Relaxed point defects in NaAuIn4 (Cmcm)

Each is one defect in a periodic cell, named by the atoms that it adds and removes. Nearby atoms may have rearranged, and its site needn't be the most stable one. Unless it was free, the lattice is the bulk crystal's, which may come from another functional.

One interstitial H atom (Au6HIn24Na6), relaxed in r2SCAN with the lattice free:
37
Lattice="0.0004 0.013 7.6754 6.8403 -8.4703 -0.0132 0.0006 16.9412 0.0266" pbc="T T T"
In 4.638 -0.012 0.031
In 0.004 16.93 0.054
In 6.832 -5.453 0.307
In 4.649 3.017 0.321
In 2.321 11.479 0.362
Na 2.32 -2.265 1.85
Au 2.32 3.695 1.768
Au 4.604 -4.664 1.91
In 2.32 0.902 1.883
In 0.095 9.438 1.95
In 4.547 9.438 1.948
Au 0.037 12.277 1.937
Na 0.12 6.201 1.978
Na 4.521 6.202 1.979
H 2.323 6.826 3.446
In 0.04 2.983 3.45
In 4.601 2.983 3.45
In 2.321 11.627 3.492
In 0.033 -0.013 3.8
In 4.607 -0.013 3.799
In 4.587 -3.011 4.166
In 2.321 5.06 4.203
In 2.321 8.701 4.17
In 0.054 13.93 4.193
Au 0.012 4.666 5.72
Au 4.629 4.666 5.721
Na 0.021 10.752 5.748
Na 4.621 10.752 5.748
In 2.321 -0.951 5.767
In 6.808 -0.977 5.811
In 4.673 7.493 5.825
Au 2.321 13.183 5.819
Na 2.321 2.197 5.858
In 4.629 -3.027 7.321
In 2.321 5.473 7.285
In 0.012 13.914 7.348
In 2.32 8.478 7.665
